Relaxed structures from a DFT study of one Sb atom on free-standing monolayer 1H-WSe2 with O in place of one Se of the upper face

They can include metastable forms and reference structures, such as a clean host or a free molecule. Learned potentials proposed many of the starting structures, and made any amorphous part.

A slab (OSbSe53W27, net moment 1 μB), relaxed in r2SCAN+rVV10:
82
Lattice="14.8463 8.5715 0 -14.8463 8.5715 0 0 0 17" pbc="T T F"
Se -14.841 8.571 5.49
Se -1.661 2.85 5.696
Se 1.66 2.847 5.704
Se -4.959 2.871 5.724
Se 4.954 2.859 5.742
Se -0.001 5.718 5.734
Se -11.547 8.584 5.701
Se 8.234 8.569 5.737
Se 11.547 8.585 5.728
Se -0.002 11.417 5.742
Se 3.291 11.428 5.75
Se -4.963 14.272 5.717
Se -1.629 14.272 5.683
Se 1.634 14.28 5.704
Se 4.949 14.282 5.732
Se -6.602 5.718 5.757
Se -3.302 5.704 5.758
Se 3.299 5.708 5.75
Se 6.597 5.714 5.76
Se -8.252 8.573 5.753
Se -4.95 8.568 5.763
Se -1.654 8.566 5.758
Se 1.648 8.568 5.759
Se 4.941 8.569 5.761
Se -6.599 11.422 5.757
Se -3.296 11.426 5.753
Se 6.593 11.426 5.757
W -1.521 0.912 7.301
W -13.292 9.461 7.3
W -3.277 15.203 7.349
W -0.011 15.352 7.297
W -6.593 3.808 7.416
W -3.295 3.772 7.403
W -0.004 3.786 7.367
W 3.291 3.787 7.401
W -11.568 6.678 7.369
W -8.263 6.667 7.414
W -4.95 6.659 7.426
W -1.645 6.653 7.416
W 1.646 6.652 7.415
W 4.941 6.661 7.424
W 8.266 6.671 7.409
W -9.923 9.527 7.401
W -6.604 9.521 7.425
W -3.298 9.524 7.425
W -0.005 9.522 7.42
W 3.293 9.528 7.424
W 6.598 9.518 7.42
W 9.879 9.554 7.384
W -8.25 12.376 7.42
W -4.946 12.389 7.412
W -1.634 12.404 7.398
W 1.632 12.396 7.4
W 4.936 12.389 7.412
O -14.839 8.573 8.333
Se -1.603 2.765 9.035
Se 1.607 2.765 9.022
Se -11.646 8.578 9.025
Se 11.626 8.579 8.969
Se -1.599 14.369 9.029
Se 1.585 14.367 9.02
Se 4.932 2.847 9.076
Se -6.61 5.712 9.084
Se -3.291 5.679 9.077
Se 0 5.672 9.066
Se 3.287 5.686 9.08
Se 6.61 5.716 9.079
Se -8.279 8.573 9.079
Se -4.95 8.568 9.091
Se -1.65 8.561 9.086
Se 1.644 8.562 9.084
Se 4.944 8.57 9.088
Se 8.269 8.577 9.078
Se -6.594 11.432 9.084
Se -0.004 11.446 9.074
Se 6.591 11.433 9.079
Se 9.909 11.414 9.082
Se -3.283 11.451 9.075
Se 3.279 11.451 9.079
Se -4.91 14.303 9.066
Se 4.91 14.303 9.065
Sb 11.615 8.636 11.51

A slab (OSbSe53W27, net moment 1 μB), relaxed in r2SCAN+rVV10:
82
Lattice="14.8463 8.5715 0 -14.8463 8.5715 0 0 0 17" pbc="T T F"
Se -0.001 0.023 5.544
Se -4.957 2.884 5.796
Se -1.662 2.872 5.754
Se 1.659 2.872 5.754
Se 4.955 2.884 5.795
Se -9.896 5.736 5.788
Se -6.6 5.74 5.812
Se -3.302 5.734 5.805
Se -0.001 5.74 5.788
Se 3.3 5.734 5.805
Se 6.598 5.74 5.812
Se 9.894 5.736 5.788
Se -11.55 8.608 5.754
Se -8.251 8.598 5.805
Se -4.95 8.594 5.818
Se -1.653 8.593 5.812
Se 1.651 8.593 5.812
Se 4.948 8.594 5.818
Se 8.249 8.598 5.805
Se 11.547 8.608 5.754
Se -0.001 11.443 5.795
Se -6.597 11.451 5.812
Se -3.296 11.452 5.805
Se 3.294 11.452 5.805
Se 6.595 11.451 5.812
Se -1.639 14.303 5.754
Se 1.636 14.303 5.754
W -1.552 0.918 7.349
W 1.55 0.918 7.349
W -0.001 15.375 7.349
W -0.001 3.807 7.424
W -11.571 6.702 7.424
W 11.568 6.702 7.424
W -6.599 3.832 7.474
W -3.292 3.81 7.453
W 3.29 3.81 7.453
W 6.596 3.832 7.474
W -8.261 6.693 7.468
W -4.947 6.684 7.479
W -1.647 6.678 7.468
W 1.645 6.678 7.468
W 4.945 6.684 7.479
W 8.259 6.693 7.469
W -6.605 9.547 7.479
W -0.001 9.548 7.473
W 6.603 9.547 7.479
W -9.922 9.551 7.453
W -3.297 9.552 7.479
W 3.295 9.552 7.479
W 9.92 9.551 7.453
W -4.941 12.413 7.468
W -1.636 12.423 7.452
W 1.633 12.423 7.452
W 4.939 12.413 7.468
O -0.001 0.023 8.383
Se -1.608 2.786 9.079
Se 1.606 2.786 9.079
Se -4.933 2.87 9.128
Se 4.931 2.87 9.128
Se -6.608 5.739 9.138
Se -3.289 5.709 9.132
Se -0.001 5.695 9.119
Se 3.287 5.709 9.132
Se 6.606 5.739 9.138
Se -9.935 5.758 9.119
Se 9.933 5.758 9.119
Se -11.652 8.604 9.078
Se -8.28 8.599 9.132
Se -4.95 8.594 9.143
Se -1.648 8.586 9.138
Se 1.645 8.586 9.138
Se 4.948 8.594 9.143
Se 8.277 8.599 9.132
Se 11.649 8.604 9.078
Se -6.594 11.458 9.138
Se -3.281 11.476 9.132
Se -0.001 11.471 9.128
Se 3.279 11.476 9.132
Se 6.592 11.458 9.138
Se -1.59 14.393 9.078
Se 1.588 14.393 9.078
Sb -0.001 0.027 11.456

A slab (OSbSe53W27, net moment 1 μB), relaxed in r2SCAN+rVV10:
82
Lattice="14.8463 8.5715 0 -14.8463 8.5715 0 0 0 17" pbc="T T F"
Sb 0.005 17.136 5.46
Se 14.835 8.576 7.982
Se -11.547 8.586 8.147
Se 1.635 14.277 8.148
Se -1.669 2.841 8.157
Se 1.664 2.849 8.153
Se -4.958 2.861 8.199
Se 4.955 2.861 8.196
Se -9.899 5.714 8.188
Se -6.601 5.716 8.21
Se -3.303 5.708 8.205
Se -0.003 5.71 8.19
Se 3.301 5.711 8.201
Se 6.599 5.717 8.208
Se 9.899 5.718 8.189
Se -8.25 8.575 8.202
Se -4.95 8.571 8.215
Se -1.653 8.568 8.208
Se 1.649 8.568 8.208
Se 4.948 8.572 8.216
Se 8.25 8.577 8.205
Se 11.551 8.595 8.158
Se -6.596 11.429 8.207
Se -3.296 11.427 8.201
Se -0.001 11.42 8.196
Se 3.294 11.428 8.202
Se 6.595 11.429 8.21
Se -1.635 14.277 8.153
W -1.585 0.916 9.784
W -0.006 3.775 9.825
W -11.578 6.683 9.821
W 11.574 6.687 9.825
W -13.265 9.474 9.761
W 0.009 15.32 9.763
W -6.602 3.811 9.874
W -3.291 3.789 9.858
W 3.289 3.791 9.852
W 6.599 3.81 9.87
W -8.26 6.672 9.866
W -4.949 6.661 9.877
W -1.649 6.654 9.867
W 1.647 6.654 9.865
W 4.946 6.661 9.876
W 8.258 6.671 9.867
W -9.921 9.523 9.852
W -6.605 9.526 9.875
W -3.296 9.528 9.876
W -0.001 9.522 9.871
W 3.293 9.527 9.876
W 6.602 9.525 9.877
W 9.918 9.526 9.858
W -4.94 12.388 9.865
W -1.64 12.398 9.853
W 1.638 12.401 9.853
W 4.938 12.388 9.866
O 0.001 -0.001 10.743
Se -4.938 2.85 11.53
Se -1.615 2.781 11.497
Se 1.611 2.772 11.483
Se 4.933 2.848 11.524
Se -9.937 5.736 11.513
Se -6.61 5.717 11.538
Se -3.291 5.69 11.533
Se 0 5.671 11.514
Se 3.288 5.688 11.531
Se 6.606 5.716 11.536
Se 9.934 5.735 11.514
Se -11.64 8.58 11.486
Se -8.276 8.576 11.531
Se -4.95 8.572 11.54
Se -1.648 8.562 11.536
Se 1.645 8.562 11.536
Se 4.947 8.571 11.54
Se 8.272 8.575 11.533
Se 11.63 8.578 11.496
Se -6.593 11.436 11.536
Se -0.001 11.445 11.524
Se 3.28 11.449 11.531
Se 6.589 11.436 11.538
Se -3.284 11.45 11.531
Se -1.597 14.36 11.483
Se 1.596 14.36 11.488

A slab (OSbSe53W27, net moment 1 μB), relaxed in r2SCAN+rVV10:
82
Lattice="14.8463 8.5715 0 -14.8463 8.5715 0 0 0 17" pbc="T T F"
Sb 11.458 8.621 5.567
Se 0.003 0.002 7.839
Se -1.657 2.84 8.041
Se 1.662 2.847 8.049
Se -11.545 8.583 8.043
Se -1.64 14.279 8.049
Se 1.632 14.281 8.05
Se -4.958 2.865 8.078
Se -6.599 5.716 8.098
Se -3.298 5.703 8.097
Se 0.002 5.713 8.079
Se 3.302 5.707 8.093
Se 6.604 5.715 8.104
Se -8.249 8.573 8.094
Se -4.946 8.569 8.106
Se -1.652 8.567 8.101
Se 1.651 8.567 8.102
Se 4.945 8.569 8.104
Se 8.243 8.572 8.088
Se 11.555 8.579 8.11
Se -9.89 11.431 8.085
Se -6.593 11.425 8.102
Se -3.294 11.428 8.101
Se -0.001 11.419 8.088
Se 3.294 11.428 8.093
Se 6.596 11.425 8.104
Se -4.944 14.282 8.075
Se 4.953 14.281 8.074
W -13.288 9.46 9.646
W -1.513 0.919 9.662
W -3.288 3.773 9.744
W -0.004 3.783 9.718
W 3.294 3.787 9.745
W -11.564 6.678 9.711
W -9.919 9.526 9.743
W 9.885 9.547 9.746
W -1.631 12.399 9.749
W 1.635 12.395 9.745
W -3.284 15.203 9.738
W -0.004 15.355 9.65
W -6.593 3.812 9.763
W -8.26 6.667 9.756
W -4.948 6.659 9.767
W -1.643 6.653 9.758
W 1.649 6.652 9.758
W 4.944 6.661 9.767
W 8.271 6.669 9.759
W -6.601 9.52 9.768
W -3.295 9.524 9.77
W -0.001 9.522 9.764
W 3.296 9.528 9.767
W 6.601 9.515 9.768
W -8.247 12.376 9.763
W -4.943 12.391 9.763
W 4.939 12.389 9.757
O -14.828 8.567 10.688
Se 11.639 8.581 11.346
Se -1.606 2.774 11.387
Se 1.612 2.764 11.367
Se -4.936 2.853 11.427
Se -9.932 5.733 11.408
Se -6.608 5.716 11.428
Se -3.288 5.681 11.417
Se 0.003 5.673 11.41
Se 3.29 5.686 11.423
Se 6.608 5.715 11.423
Se -11.64 8.577 11.369
Se -8.276 8.572 11.42
Se -4.948 8.567 11.433
Se -1.646 8.56 11.43
Se 1.647 8.561 11.427
Se 4.945 8.569 11.433
Se 8.268 8.572 11.43
Se -9.912 11.417 11.419
Se -6.594 11.429 11.429
Se -3.281 11.448 11.424
Se 0.002 11.442 11.421
Se 6.593 11.433 11.424
Se 3.282 11.45 11.423
Se -4.925 14.294 11.43
Se -1.581 14.358 11.385
Se 1.596 14.366 11.366

A slab (OSbSe53W27, net moment 1 μB), relaxed in r2SCAN+rVV10:
82
Lattice="14.8463 8.5715 0 -14.8463 8.5715 0 0 0 17" pbc="T T F"
Sb 12.789 7.425 5.195
Se 0.001 0.014 8.207
Se -1.663 2.86 8.417
Se 1.659 2.859 8.42
Se -9.896 5.724 8.45
Se -0.002 5.73 8.449
Se 9.893 5.725 8.446
Se -11.553 8.599 8.42
Se 11.544 8.601 8.422
Se -1.638 14.289 8.421
Se 1.634 14.293 8.417
Se -4.959 2.873 8.46
Se 4.953 2.873 8.458
Se -6.601 5.729 8.474
Se -3.303 5.721 8.468
Se 3.298 5.722 8.468
Se 6.596 5.729 8.473
Se -8.253 8.587 8.468
Se -4.951 8.583 8.48
Se -1.654 8.582 8.474
Se 1.649 8.582 8.474
Se 4.946 8.584 8.48
Se 8.248 8.588 8.468
Se -6.598 11.44 8.473
Se -3.296 11.44 8.468
Se -0.003 11.433 8.46
Se 3.292 11.442 8.468
Se 6.594 11.44 8.475
W -1.55 0.905 10.015
W 1.546 0.906 10.02
W -0.003 15.368 10.015
W -6.6 3.821 10.137
W -3.293 3.798 10.117
W -0.002 3.797 10.085
W 3.289 3.8 10.117
W 6.595 3.821 10.135
W -11.57 6.691 10.085
W -8.262 6.682 10.131
W -4.948 6.673 10.141
W -1.648 6.667 10.131
W 1.644 6.667 10.13
W 4.944 6.674 10.14
W 8.258 6.682 10.129
W 11.566 6.691 10.083
W -9.923 9.54 10.117
W -6.606 9.536 10.14
W -3.299 9.54 10.141
W -0.002 9.537 10.137
W 3.293 9.541 10.141
W 6.601 9.536 10.141
W 9.916 9.541 10.122
W -4.942 12.402 10.129
W -1.637 12.409 10.121
W 1.631 12.412 10.117
W 4.938 12.402 10.131
O -0.003 0.012 11.05
Se -1.609 2.777 11.739
Se 1.605 2.78 11.741
Se -11.648 8.592 11.741
Se 11.645 8.592 11.74
Se -1.595 14.381 11.74
Se 1.588 14.381 11.739
Se -4.935 2.861 11.794
Se 4.931 2.86 11.791
Se -9.936 5.747 11.781
Se -6.609 5.728 11.801
Se -3.29 5.699 11.795
Se -0.002 5.685 11.781
Se 3.286 5.699 11.795
Se 6.605 5.728 11.799
Se 9.932 5.748 11.779
Se -8.279 8.588 11.795
Se -4.952 8.583 11.805
Se -1.649 8.575 11.801
Se 1.645 8.575 11.801
Se 4.946 8.583 11.805
Se 8.273 8.586 11.796
Se -6.595 11.448 11.799
Se 6.59 11.447 11.801
Se -3.285 11.463 11.796
Se -0.001 11.458 11.793
Se 3.278 11.465 11.795

A slab (OSbSe53W27, net moment 1 μB), relaxed in r2SCAN+rVV10:
82
Lattice="14.8463 8.5715 0 -14.8463 8.5715 0 0 0 17" pbc="T T F"
Sb 0 2.376 5.198
Se -0.001 17.133 8.204
Se -1.666 2.843 8.418
Se 1.664 2.843 8.418
Se -0.001 5.711 8.442
Se -11.551 8.58 8.414
Se 11.549 8.58 8.414
Se -4.953 14.278 8.446
Se -1.636 14.275 8.416
Se 1.634 14.275 8.416
Se 4.951 14.278 8.446
Se -6.6 5.711 8.471
Se -3.303 5.704 8.465
Se 3.301 5.704 8.465
Se 6.598 5.711 8.471
Se -8.252 8.569 8.465
Se -4.951 8.565 8.476
Se -1.653 8.564 8.47
Se 1.651 8.564 8.47
Se 4.948 8.565 8.476
Se 8.25 8.569 8.465
Se -9.892 11.427 8.457
Se -6.598 11.422 8.471
Se -3.296 11.423 8.464
Se -0.001 11.415 8.455
Se 3.294 11.423 8.464
Se 6.595 11.422 8.471
Se 9.89 11.427 8.457
W -13.3 9.459 10.011
W 13.298 9.459 10.011
W -0.001 15.348 10.016
W -3.295 3.783 10.118
W -0.001 3.779 10.079
W 3.292 3.783 10.118
W -1.647 6.648 10.126
W 1.645 6.648 10.126
W -8.261 6.664 10.127
W -4.948 6.656 10.138
W 4.945 6.656 10.138
W 8.259 6.664 10.127
W -9.923 9.522 10.114
W -6.606 9.518 10.138
W -3.298 9.523 10.137
W -0.001 9.519 10.132
W 3.295 9.523 10.137
W 6.603 9.518 10.138
W 9.921 9.522 10.114
W -8.25 12.374 10.134
W -4.941 12.384 10.127
W -1.636 12.393 10.114
W 1.633 12.393 10.114
W 4.939 12.384 10.127
W 8.247 12.374 10.134
W -3.279 15.244 10.081
W 3.277 15.244 10.081
O -0.001 17.138 11.046
Se -1.607 2.76 11.737
Se 1.605 2.76 11.737
Se -11.65 8.574 11.735
Se 11.647 8.574 11.735
Se -1.594 14.361 11.737
Se 1.592 14.361 11.737
Se -6.608 5.71 11.798
Se -3.289 5.683 11.793
Se -0.001 5.666 11.776
Se 3.287 5.683 11.793
Se 6.606 5.71 11.798
Se -8.279 8.569 11.792
Se -4.95 8.566 11.802
Se -1.648 8.557 11.796
Se 1.645 8.557 11.796
Se 4.948 8.566 11.802
Se 8.277 8.569 11.791
Se -9.913 11.413 11.79
Se -6.593 11.429 11.798
Se -3.282 11.446 11.791
Se -0.001 11.44 11.788
Se 3.28 11.446 11.791
Se 6.591 11.429 11.798
Se 9.911 11.413 11.79
Se -4.914 14.3 11.778
Se 4.912 14.3 11.778

A slab (OSbSe53W27, net moment 1 μB), relaxed in r2SCAN+rVV10:
82
Lattice="14.8463 8.5715 0 -14.8463 8.5715 0 0 0 17" pbc="T T F"
Se 6.599 5.736 6.35
Se -6.58 11.419 6.35
Se -4.928 2.868 6.416
Se 1.673 2.891 6.423
Se 4.974 2.873 6.358
Se -9.922 5.733 6.434
Se -6.588 5.71 6.403
Se -3.273 5.677 6.422
Se 0.004 5.686 6.433
Se 9.891 5.712 6.356
Se 3.304 5.753 6.372
Se -4.919 8.541 6.379
Se -11.507 8.575 6.423
Se -8.212 8.558 6.371
Se -1.627 8.553 6.4
Se 1.65 8.584 6.403
Se 4.936 8.613 6.379
Se 8.237 8.595 6.369
Se 11.547 8.581 6.409
Se -3.285 11.409 6.369
Se 0.02 11.443 6.417
Se 3.279 11.471 6.423
Se 6.592 11.459 6.4
Se -1.642 14.282 6.409
Se -1.624 2.789 6.481
Se 1.602 14.344 6.482
Se 0.082 0.048 6.579
W 6.625 3.826 8.014
W 3.353 3.863 8.04
W 4.96 6.698 8.031
W 8.24 6.675 8.021
W -9.825 9.546 8.039
W -6.567 9.52 8.031
W -3.287 9.51 8.047
W 6.592 9.542 8.047
W -4.946 12.372 8.021
W -6.593 3.813 8.072
W -3.276 3.786 8.106
W 0.028 3.794 8.126
W 11.512 6.647 8.051
W -11.547 6.701 8.126
W -8.232 6.674 8.068
W -4.931 6.651 8.068
W -1.642 6.66 8.084
W 1.663 6.678 8.068
W 13.143 9.427 8.145
W 0.005 9.528 8.072
W 3.294 9.548 8.068
W 9.867 9.521 8.062
W -1.668 12.358 8.062
W 1.64 12.415 8.106
W 4.946 12.393 8.084
W -0.112 15.242 8.146
W 1.825 1.054 8.15
O 14.146 8.169 9.456
Se 5.01 2.894 9.698
Se -6.587 5.716 9.736
Se 6.607 5.725 9.687
Se 9.861 5.694 9.698
Se 3.341 5.757 9.717
Se -8.191 8.588 9.716
Se -4.933 8.568 9.715
Se -1.647 8.575 9.734
Se 1.656 8.582 9.736
Se 4.953 8.588 9.715
Se 8.217 8.563 9.71
Se -6.585 11.432 9.687
Se -3.323 11.408 9.71
Se -0.014 11.429 9.744
Se 6.602 11.43 9.734
Se 9.891 11.418 9.743
Se -1.617 2.788 9.792
Se 1.753 2.989 9.777
Se -9.875 5.719 9.753
Se -3.288 5.704 9.753
Se 0.015 5.733 9.753
Se 11.433 8.527 9.755
Se -11.381 8.597 9.777
Se 3.295 11.445 9.754
Se -1.746 14.211 9.755
Se 1.605 14.35 9.792
Sb 0.691 0.399 10.65

A slab (OSbSe53W27, net moment 1 μB), relaxed in r2SCAN+rVV10:
82
Lattice="14.8463 8.5715 0 -14.8463 8.5715 0 0 0 17" pbc="T T F"
Se -0.294 16.899 6.57
Se 11.313 8.471 6.786
Se -1.795 14.159 6.846
Se -1.672 2.826 6.945
Se 1.724 3.172 6.924
Se 0.002 5.841 6.931
Se 3.307 5.98 6.899
Se -8.049 8.44 6.89
Se -3.365 11.374 6.943
Se -5.069 14.205 6.929
Se 1.633 14.268 6.916
Se -6.533 5.643 6.979
Se -9.834 5.68 6.966
Se -3.272 5.681 6.979
Se 6.531 5.691 6.979
Se -11.385 8.487 6.984
Se -4.9 8.518 6.982
Se 8.16 8.543 6.953
Se -1.658 8.586 6.969
Se 1.627 8.674 6.976
Se 4.936 8.657 6.979
Se -6.656 11.372 6.978
Se -0.036 11.441 6.952
Se 6.607 11.429 6.963
Se 9.893 11.388 6.955
Se 3.293 11.469 6.977
Se -9.977 11.361 7.072
Sb 0.593 1.086 8.531
W 11.442 6.62 8.541
W 12.901 9.275 8.476
W -0.17 15.123 8.475
W -3.3 3.753 8.622
W -0.023 4.002 8.62
W 8.18 6.639 8.622
W -1.639 6.692 8.643
W -3.295 9.51 8.643
W 9.842 9.453 8.6
W -0.035 9.571 8.639
W 6.585 9.554 8.645
W -5.003 12.321 8.621
W 8.27 12.323 8.641
W -1.736 12.357 8.597
W 1.607 12.423 8.614
W 4.978 12.38 8.643
W 3.321 15.132 8.619
W 3.3 4.271 8.667
W -8.153 6.608 8.653
W -4.904 6.614 8.653
W 1.645 6.794 8.653
W 4.941 6.769 8.656
W -9.54 9.245 8.663
W -6.544 9.459 8.656
W 3.281 9.593 8.653
W -11.815 10.315 8.671
W -8.27 12.363 8.656
O -0.407 16.81 9.615
Se -1.637 2.7 10.213
Se -1.741 14.272 10.231
Se 1.531 14.369 10.222
Se -6.53 5.63 10.323
Se -3.258 5.649 10.305
Se 6.565 5.707 10.314
Se -0.009 5.813 10.346
Se -11.405 8.46 10.312
Se -4.887 8.523 10.323
Se 8.21 8.542 10.295
Se 11.446 8.46 10.294
Se -1.654 8.591 10.317
Se 1.615 8.684 10.324
Se 4.945 8.667 10.326
Se -9.968 11.369 10.263
Se -6.625 11.393 10.314
Se -3.34 11.417 10.3
Se 6.611 11.43 10.325
Se 9.919 11.353 10.288
Se -0.051 11.484 10.281
Se 3.267 11.5 10.301
Se -5.001 14.244 10.259
Se 4.984 14.255 10.312
Se 1.697 3.173 10.36
Se 3.307 5.989 10.421
Se -8.044 8.435 10.43

A slab (OSbSe53W27, net moment 1 μB), relaxed in r2SCAN+rVV10:
82
Lattice="14.8463 8.5715 0 -14.8463 8.5715 0 0 0 17" pbc="T T F"
Sb 1.621 1.017 6.077
Se 14.351 8.347 6.772
Se 1.501 3.461 7.104
Se -11.039 8.183 7.23
Se -1.778 2.874 7.367
Se 3.322 5.931 7.428
Se 11.402 8.575 7.407
Se -10.076 11.303 7.421
Se -1.73 14.174 7.389
Se 1.611 14.269 7.421
Se 6.55 5.695 7.506
Se 9.83 5.678 7.465
Se -0.084 5.907 7.467
Se -8.011 8.464 7.457
Se 8.194 8.555 7.522
Se -6.631 11.387 7.513
Se -3.335 11.394 7.522
Se -0.016 11.41 7.506
Se 9.847 11.42 7.527
Se 5.109 14.115 7.495
Se -6.535 5.658 7.576
Se -3.315 5.729 7.555
Se -4.895 8.545 7.578
Se -1.672 8.614 7.559
Se 1.634 8.643 7.551
Se 4.949 8.621 7.566
Se 3.305 11.426 7.55
Se 6.62 11.383 7.579
W -12.199 10.093 8.518
W 13.209 9.475 8.918
W -0.129 15.349 8.936
W -0.152 3.906 9.001
W 3.234 4.056 9.049
W 11.522 6.652 9.067
W -9.667 9.329 9.076
W -8.32 12.335 9.138
W 3.396 15.073 9.054
W -3.31 3.767 9.159
W -8.181 6.626 9.209
W 8.22 6.642 9.165
W -1.669 6.71 9.22
W 1.641 6.711 9.168
W 4.934 6.696 9.199
W -6.556 9.497 9.22
W -3.294 9.539 9.241
W 6.606 9.502 9.245
W 9.861 9.501 9.167
W -0.024 9.558 9.221
W 3.286 9.552 9.233
W 4.972 12.335 9.238
W 8.259 12.341 9.246
W -4.982 12.374 9.166
W -1.669 12.371 9.153
W 1.608 12.404 9.154
W -4.926 6.643 9.252
O -0.05 17.107 9.677
Se 1.578 2.76 10.432
Se -11.629 8.564 10.466
Se -1.585 2.709 10.699
Se 4.837 2.795 10.695
Se 11.654 8.569 10.707
Se -1.616 14.377 10.72
Se 1.542 14.447 10.678
Se -0.008 5.675 10.809
Se 6.574 5.653 10.821
Se 9.913 5.726 10.799
Se -6.656 11.448 10.83
Se -6.573 5.675 10.913
Se -3.268 5.651 10.88
Se 3.274 5.749 10.876
Se -8.191 8.529 10.911
Se 8.272 8.517 10.873
Se -4.923 8.567 10.913
Se -1.648 8.593 10.91
Se 1.625 8.585 10.876
Se 4.936 8.573 10.899
Se 6.609 11.395 10.923
Se 9.936 11.373 10.868
Se -3.318 11.482 10.862
Se -0.019 11.489 10.854
Se 3.241 11.476 10.878
Se 4.951 14.274 10.861

A slab (OSbSe53W27, net moment 1 μB), relaxed in r2SCAN+rVV10:
82
Lattice="14.8463 8.5715 0 -14.8463 8.5715 0 0 0 17" pbc="T T F"
Se -2.112 13.994 6.45
Se 0.061 0.248 6.513
Se 1.672 3.192 6.591
Se -1.669 2.964 6.714
Se 5.142 14.166 6.725
Se 4.908 2.861 6.791
Se 9.713 5.638 6.811
Se -6.552 5.66 6.828
Se -3.313 5.727 6.812
Se 6.529 5.707 6.827
Se 3.298 5.832 6.798
Se -0.034 5.857 6.77
Se -11.62 8.546 6.79
Se -8.292 8.53 6.816
Se -5.022 8.521 6.822
Se 8.271 8.541 6.841
Se -1.701 8.605 6.817
Se 1.633 8.643 6.834
Se 4.965 8.595 6.84
Se -3.448 11.318 6.834
Se -6.696 11.374 6.823
Se 3.349 11.408 6.829
Se 6.657 11.366 6.844
Se 9.923 11.38 6.831
Se 1.851 14.189 6.766
Se 11.614 8.517 6.859
Se -0.044 11.455 6.855
W 1.583 1.44 8.286
W 1.314 16.113 8.313
W -1.5 1.107 8.364
W 0.002 3.936 8.395
W 3.267 3.906 8.435
W -9.953 9.523 8.449
W -3.272 3.816 8.467
W 6.518 3.79 8.487
W -8.206 6.609 8.492
W -4.952 6.636 8.499
W 8.157 6.639 8.508
W -1.68 6.709 8.476
W 1.626 6.732 8.471
W 4.924 6.701 8.501
W -3.392 9.448 8.502
W -6.671 9.474 8.496
W -0.055 9.547 8.497
W 3.317 9.542 8.51
W 6.633 9.488 8.518
W 9.944 9.48 8.495
W -5.078 12.316 8.503
W -1.835 12.292 8.502
W 1.687 12.314 8.491
W 5.024 12.348 8.505
W 8.293 12.338 8.506
Sb -0.862 14.807 8.5
W 3.628 15.031 8.457
W -3.483 15.06 8.488
O 0.151 0.39 9.356
Se 11.733 8.536 10.047
Se -11.753 8.567 9.989
Se 4.855 2.842 10.124
Se -1.581 2.888 10.115
Se -0.026 5.778 10.124
Se 3.265 5.771 10.146
Se -8.338 8.544 10.143
Se -0.039 11.453 10.141
Se 1.777 14.292 10.11
Se 1.608 3.037 10.152
Se -9.745 5.629 10.25
Se 9.73 5.643 10.19
Se -6.558 5.668 10.174
Se -3.287 5.7 10.154
Se 6.519 5.688 10.174
Se -5.028 8.519 10.178
Se 8.295 8.541 10.18
Se -1.695 8.579 10.168
Se 1.622 8.61 10.154
Se 4.955 8.581 10.185
Se -3.447 11.315 10.172
Se -6.713 11.373 10.17
Se 3.333 11.428 10.182
Se 6.657 11.379 10.181
Se 9.963 11.383 10.152
Se -2.1 13.989 10.55

A slab (OSbSe53W27, net moment 1 μB), relaxed in r2SCAN+rVV10:
82
Lattice="14.8463 8.5715 0 -14.8463 8.5715 0 0 0 17" pbc="T T F"
Se -0.001 0.03 6.125
Se 1.676 2.904 6.213
Se -11.523 8.58 6.242
Se -1.669 2.845 6.279
Se 4.976 2.88 6.273
Se -9.884 5.709 6.296
Se -6.588 5.704 6.307
Se -3.291 5.708 6.31
Se 0.003 5.745 6.28
Se 6.617 5.738 6.32
Se 3.31 5.754 6.286
Se -8.233 8.579 6.292
Se -4.942 8.574 6.315
Se -1.636 8.595 6.34
Se 1.644 8.615 6.342
Se 4.953 8.604 6.334
Se -6.567 11.45 6.338
Se 6.599 11.43 6.335
Se 9.907 11.406 6.336
Se 11.574 8.514 6.419
Se 8.278 8.583 6.355
Se -3.268 11.466 6.417
Se -0.043 11.471 6.431
Se 3.264 11.46 6.369
Se -4.896 14.303 6.425
Se 1.615 14.301 6.392
Se -1.578 14.327 6.631
W 1.62 0.988 7.829
W -1.533 0.962 7.941
W 0.011 3.813 7.913
W 3.307 3.825 7.925
W -9.902 9.545 7.934
W -6.588 3.811 7.99
W -3.283 3.8 7.98
W 6.595 3.819 7.974
W -11.511 6.686 7.954
W -8.241 6.673 7.963
W -4.944 6.658 7.974
W -1.641 6.663 7.974
W 1.653 6.675 7.965
W 4.947 6.681 7.977
W 8.231 6.681 8.019
W -6.603 9.523 7.978
W -3.311 9.493 8.007
W 0.001 9.53 8.041
W 3.304 9.539 8.013
W 6.609 9.533 8.008
W 9.924 9.531 8.031
W 4.955 12.402 7.998
W -4.963 12.378 8.061
W 1.631 12.391 8.071
W 0.113 15.517 8.068
W -1.671 12.342 8.182
W -3.316 15.218 8.187
O 0.108 0.24 8.94
Se -1.583 2.843 9.622
Se 1.645 2.831 9.563
Se 4.927 2.863 9.61
Se -9.878 5.748 9.645
Se -6.597 5.723 9.641
Se -3.287 5.704 9.64
Se 0.014 5.689 9.615
Se 3.293 5.702 9.622
Se -11.607 8.626 9.576
Se -8.277 8.582 9.622
Se -4.929 2.878 9.667
Se 6.564 5.712 9.656
Se 9.771 5.71 9.744
Se -4.976 8.54 9.653
Se -1.654 8.535 9.673
Se 1.665 8.549 9.67
Se 4.955 8.571 9.664
Se 8.257 8.59 9.688
Se 11.661 8.642 9.707
Se -3.382 11.305 9.734
Se -6.646 11.408 9.67
Se 3.326 11.439 9.691
Se 6.607 11.446 9.663
Se 1.743 14.339 9.681
Se 0.029 11.394 9.766
Se -2.195 13.906 10.223
Sb -0.511 15.655 10.875
